Relaxed structures: P63/mmc V2AlC(0001) on P-6m2 TaN(11-20)

2 cells of V2AlC(0001) on 1 of TaN(11-20), with [11-20] along [0001]; the film is strained by +1.8% and +0.0% in the plane and −0.5% along its normal. The learned potential PET-MAD placed the film on the substrate, for up to three pairs of terminations. DFT then relaxed up to 6 Å on each side of the interface, with the rest of the substrate held and the rest of the film rigid, and the same atoms of each slab alone.

The interface (4 Al, 4 C, 8 N, 8 Ta and 8 V atoms), relaxed in r2SCAN+rVV10:
32
Lattice="2.8808 0 0 0 5.0758 0 0 0 38.4" pbc="T T F"
Ta 0.004 2.41 7.63
N 1.445 0.935 7.674
Ta 0.005 0.008 8.955
N 1.442 3.382 8.978
N 1.44 0.844 10.487
Ta 0.003 2.537 10.471
Ta 0.002 0 11.922
N 1.44 3.395 11.928
N 1.441 0.85 13.389
Ta 0.001 2.542 13.41
Ta 0.001 5.075 14.831
N 1.441 3.373 14.872
N 1.441 0.861 16.295
Ta 0.001 2.53 16.409
N 1.441 3.481 17.733
Ta 0.001 5.006 17.674
V 1.439 3.705 19.807
V 2.879 1.166 19.888
C 2.879 2.881 20.932
C 1.438 0.313 20.969
V 1.439 2.025 22.078
V 2.879 4.54 22.08
Al 2.878 1.153 24.219
Al 1.438 3.691 24.219
V 1.44 2.007 26.359
V 0 4.545 26.359
C 1.441 0.316 27.48
C 0 2.854 27.48
V 0.001 1.164 28.593
V 1.441 3.701 28.593
Al 1.444 2.009 30.79
Al 0.004 4.547 30.79

The strained slab of P63/mmc V2AlC(0001) alone (4 Al, 4 C and 8 V atoms), relaxed in r2SCAN+rVV10:
16
Lattice="2.8808 0 0 0 5.0758 0 0 0 24" pbc="T T F"
V 2.877 1.126 6.543
V 1.436 3.664 6.543
C 1.437 0.28 7.567
C 2.877 2.818 7.567
V 1.437 1.971 8.709
V 2.877 4.509 8.709
Al 2.877 1.111 10.873
Al 1.437 3.648 10.873
V 1.439 1.964 13.013
V 2.879 4.502 13.013
C 1.439 0.273 14.134
C 2.879 2.811 14.134
V 2.88 1.121 15.247
V 1.44 3.659 15.247
Al 1.443 1.966 17.444
Al 0.002 4.504 17.444
